Relaxed surfaces of Cu13Si2 (Cmcm)

Miller indices refer to the conventional cell with roughly a = 12.7 Å, b = 13.2 Å, c = 4.1 Å. A slab's termination, or an adsorbate's site, needn't be the most stable one. Unless it was free, the lattice is the bulk crystal's, which may come from another functional.

A (010) slab (52 Cu and 8 Si atoms), relaxed in r2SCAN:
60
Lattice="4.1322 0 0 0 12.5818 0 0 0 26.0262" pbc="T T F"
Cu 3.099 2.533 7.238
Cu 3.099 10.049 7.238
Cu 3.099 0 7.265
Cu 3.099 5.017 7.274
Cu 3.099 7.565 7.274
Cu 1.033 1.29 7.816
Si 1.033 3.768 7.769
Cu 1.033 6.291 7.762
Si 1.033 8.814 7.769
Cu 1.033 11.292 7.816
Cu 3.099 1.251 9.37
Cu 3.099 3.757 9.39
Cu 3.099 6.291 9.387
Cu 3.099 8.825 9.39
Cu 3.099 11.331 9.37
Cu 1.033 0 10.048
Cu 1.033 5.039 10.019
Cu 1.033 7.543 10.019
Cu 1.033 2.541 10.063
Cu 1.033 10.041 10.063
Si 3.099 2.512 11.484
Si 3.099 10.07 11.484
Cu 3.099 0 11.556
Cu 3.099 5.024 11.557
Cu 3.099 7.558 11.557
Cu 1.033 1.283 12.28
Cu 1.033 3.757 12.289
Cu 1.033 6.291 12.251
Cu 1.033 8.825 12.289
Cu 1.033 11.299 12.28
Cu 3.099 1.283 13.746
Cu 3.099 3.757 13.737
Cu 3.099 8.825 13.737
Cu 3.099 11.299 13.746
Cu 3.099 6.291 13.775
Cu 1.033 0 14.47
Si 1.033 2.512 14.542
Cu 1.033 5.024 14.469
Cu 1.033 7.558 14.469
Si 1.033 10.07 14.542
Cu 3.099 0 15.978
Cu 3.099 2.541 15.963
Cu 3.099 5.039 16.007
Cu 3.099 7.543 16.007
Cu 3.099 10.041 15.963
Cu 1.033 3.757 16.636
Cu 1.033 6.291 16.639
Cu 1.033 8.825 16.636
Cu 1.033 1.251 16.656
Cu 1.033 11.331 16.656
Cu 3.099 1.29 18.21
Cu 3.099 11.292 18.21
Si 3.099 3.768 18.257
Cu 3.099 6.291 18.264
Si 3.099 8.814 18.257
Cu 1.033 0 18.761
Cu 1.033 2.533 18.788
Cu 1.033 5.017 18.752
Cu 1.033 7.565 18.752
Cu 1.033 10.049 18.788

A (010) slab with H2O added as an adsorbate (104 Cu, 2 H, 1 O and 16 Si atoms), relaxed in r2SCAN with the first 60 atoms held:
123
Lattice="8.2644 0 0 0 12.5818 0 0 0 26.0262" pbc="T T F"
Cu 3.099 0 6.015
Cu 7.231 0 6.015
Cu 3.099 2.533 5.988
Cu 7.231 2.533 5.988
Cu 3.099 5.017 6.024
Cu 7.231 5.017 6.024
Cu 3.099 7.565 6.024
Cu 7.231 7.565 6.024
Cu 3.099 10.049 5.988
Cu 7.231 10.049 5.988
Si 1.033 3.768 6.519
Si 5.165 3.768 6.519
Cu 1.033 6.291 6.512
Cu 5.165 6.291 6.512
Si 1.033 8.814 6.519
Si 5.165 8.814 6.519
Cu 1.033 1.29 6.566
Cu 5.165 1.29 6.566
Cu 1.033 11.292 6.566
Cu 5.165 11.292 6.566
Cu 3.099 1.251 8.12
Cu 7.231 1.251 8.12
Cu 3.099 3.757 8.14
Cu 7.231 3.757 8.14
Cu 3.099 6.291 8.137
Cu 7.231 6.291 8.137
Cu 3.099 8.825 8.14
Cu 7.231 8.825 8.14
Cu 3.099 11.331 8.12
Cu 7.231 11.331 8.12
Cu 1.033 0 8.798
Cu 5.165 0 8.798
Cu 1.033 2.541 8.813
Cu 5.165 2.541 8.813
Cu 1.033 5.039 8.769
Cu 5.165 5.039 8.769
Cu 1.033 7.543 8.769
Cu 5.165 7.543 8.769
Cu 1.033 10.041 8.813
Cu 5.165 10.041 8.813
Si 3.099 2.512 10.234
Si 7.231 2.512 10.234
Si 3.099 10.07 10.234
Si 7.231 10.07 10.234
Cu 3.099 0 10.306
Cu 7.231 0 10.306
Cu 3.099 5.024 10.307
Cu 7.231 5.024 10.307
Cu 3.099 7.558 10.307
Cu 7.231 7.558 10.307
Cu 1.033 1.283 11.03
Cu 5.165 1.283 11.03
Cu 1.033 3.757 11.039
Cu 5.165 3.757 11.039
Cu 1.033 6.291 11.001
Cu 5.165 6.291 11.001
Cu 1.033 8.825 11.039
Cu 5.165 8.825 11.039
Cu 1.033 11.299 11.03
Cu 5.165 11.299 11.03
Cu 3.097 1.281 12.496
Cu 7.233 1.28 12.496
Cu 3.1 3.758 12.488
Cu 7.231 3.758 12.488
Cu 3.097 6.293 12.526
Cu 7.234 6.293 12.527
Cu 3.099 8.823 12.482
Cu 7.232 8.823 12.482
Cu 3.099 11.299 12.494
Cu 7.232 11.299 12.494
Cu 5.165 0.001 13.216
Cu 1.033 5.03 13.219
Cu 5.165 5.027 13.218
Cu 1.033 7.57 13.237
Cu 5.166 7.555 13.219
Cu 1.033 12.572 13.222
Si 1.033 2.514 13.284
Si 5.165 2.509 13.291
Si 1.033 10.065 13.303
Si 5.166 10.069 13.285
Cu 3.1 2.536 14.713
Cu 7.231 2.536 14.713
Cu 3.1 10.041 14.703
Cu 7.231 10.04 14.704
Cu 3.098 12.579 14.733
Cu 7.234 12.579 14.733
Cu 3.099 5.039 14.758
Cu 7.232 5.039 14.759
Cu 3.095 7.545 14.761
Cu 7.236 7.546 14.761
Cu 5.166 1.25 15.399
Cu 1.034 1.255 15.385
Cu 1.033 3.76 15.379
Cu 5.166 3.759 15.38
Cu 1.034 6.293 15.39
Cu 5.166 6.291 15.389
Cu 1.034 8.846 15.446
Cu 5.166 8.822 15.379
Cu 1.034 11.317 15.423
Cu 5.166 11.327 15.392
Cu 3.102 11.284 16.947
Cu 7.23 11.283 16.949
Cu 3.103 1.284 16.962
Cu 7.228 1.284 16.962
Si 3.101 3.77 17.006
Si 7.23 3.77 17.006
Cu 3.101 6.283 17.029
Cu 7.231 6.284 17.029
Si 3.106 8.798 16.992
Si 7.227 8.799 16.994
Cu 1.033 0.018 17.475
Cu 1.033 2.53 17.524
Cu 5.166 2.528 17.528
Cu 1.034 5.008 17.501
Cu 5.166 5.012 17.501
Cu 1.034 7.544 17.51
Cu 5.166 7.561 17.5
Cu 5.165 10.046 17.528
Cu 5.166 12.573 17.501
Cu 1.034 10.042 17.646
O 1.085 10.292 19.839
H 1.876 10.815 20.014
H 0.343 10.868 20.059

A (010) slab with NH3 added as an adsorbate (104 Cu, 3 H, 1 N and 16 Si atoms), relaxed in r2SCAN with the first 60 atoms held:
124
Lattice="8.2644 0 0 0 12.5818 0 0 0 26.0262" pbc="T T F"
Cu 3.099 0 6.015
Cu 7.231 0 6.015
Cu 3.099 2.533 5.988
Cu 7.231 2.533 5.988
Cu 3.099 5.017 6.024
Cu 7.231 5.017 6.024
Cu 3.099 7.565 6.024
Cu 7.231 7.565 6.024
Cu 3.099 10.049 5.988
Cu 7.231 10.049 5.988
Si 1.033 3.768 6.519
Si 5.165 3.768 6.519
Cu 1.033 6.291 6.512
Cu 5.165 6.291 6.512
Si 1.033 8.814 6.519
Si 5.165 8.814 6.519
Cu 1.033 1.29 6.566
Cu 5.165 1.29 6.566
Cu 1.033 11.292 6.566
Cu 5.165 11.292 6.566
Cu 3.099 1.251 8.12
Cu 7.231 1.251 8.12
Cu 3.099 3.757 8.14
Cu 7.231 3.757 8.14
Cu 3.099 6.291 8.137
Cu 7.231 6.291 8.137
Cu 3.099 8.825 8.14
Cu 7.231 8.825 8.14
Cu 3.099 11.331 8.12
Cu 7.231 11.331 8.12
Cu 1.033 0 8.798
Cu 5.165 0 8.798
Cu 1.033 2.541 8.813
Cu 5.165 2.541 8.813
Cu 1.033 5.039 8.769
Cu 5.165 5.039 8.769
Cu 1.033 7.543 8.769
Cu 5.165 7.543 8.769
Cu 1.033 10.041 8.813
Cu 5.165 10.041 8.813
Si 3.099 2.512 10.234
Si 7.231 2.512 10.234
Si 3.099 10.07 10.234
Si 7.231 10.07 10.234
Cu 3.099 0 10.306
Cu 7.231 0 10.306
Cu 3.099 5.024 10.307
Cu 7.231 5.024 10.307
Cu 3.099 7.558 10.307
Cu 7.231 7.558 10.307
Cu 1.033 1.283 11.03
Cu 5.165 1.283 11.03
Cu 1.033 3.757 11.039
Cu 5.165 3.757 11.039
Cu 1.033 6.291 11.001
Cu 5.165 6.291 11.001
Cu 1.033 8.825 11.039
Cu 5.165 8.825 11.039
Cu 1.033 11.299 11.03
Cu 5.165 11.299 11.03
Cu 3.099 1.28 12.498
Cu 7.232 1.28 12.498
Cu 3.096 3.756 12.486
Cu 7.235 3.756 12.486
Cu 3.1 6.291 12.525
Cu 7.231 6.291 12.525
Cu 3.096 8.826 12.486
Cu 7.235 8.826 12.486
Cu 3.099 11.301 12.498
Cu 7.232 11.301 12.498
Cu 1.033 0 13.229
Cu 5.166 0 13.218
Cu 1.034 5.024 13.214
Cu 5.166 5.024 13.221
Cu 1.034 7.557 13.214
Cu 5.166 7.557 13.221
Si 1.034 2.491 13.311
Si 5.166 2.515 13.288
Si 1.034 10.09 13.311
Si 5.166 10.066 13.288
Cu 3.1 -0.001 14.735
Cu 7.232 -0.001 14.735
Cu 3.096 2.537 14.711
Cu 7.236 2.537 14.71
Cu 3.096 10.043 14.711
Cu 7.236 10.043 14.71
Cu 3.101 5.037 14.76
Cu 7.232 5.037 14.76
Cu 3.101 7.544 14.76
Cu 7.231 7.544 14.76
Cu 5.166 1.255 15.393
Cu 1.034 3.76 15.369
Cu 5.166 3.757 15.384
Cu 1.034 6.29 15.383
Cu 5.166 6.29 15.39
Cu 1.034 8.821 15.369
Cu 5.166 8.824 15.385
Cu 5.166 11.326 15.393
Cu 1.034 1.222 15.46
Cu 1.034 11.358 15.46
Cu 3.105 1.293 16.95
Cu 7.229 1.293 16.95
Cu 3.105 11.287 16.95
Cu 7.229 11.287 16.95
Si 3.104 3.775 17.012
Si 7.23 3.775 17.013
Cu 3.104 6.29 17.027
Cu 7.23 6.29 17.027
Si 3.104 8.805 17.013
Si 7.23 8.805 17.013
Cu 5.166 -0.001 17.494
Cu 5.167 2.529 17.533
Cu 1.035 2.561 17.514
Cu 1.035 5.022 17.495
Cu 5.167 5.014 17.505
Cu 1.035 7.558 17.495
Cu 5.167 7.566 17.505
Cu 1.035 10.019 17.514
Cu 5.167 10.051 17.533
Cu 1.032 12.581 17.672
N 1.069 0.002 19.742
H 2.029 0.045 20.066
H 0.573 0.801 20.122
H 0.646 11.745 20.125
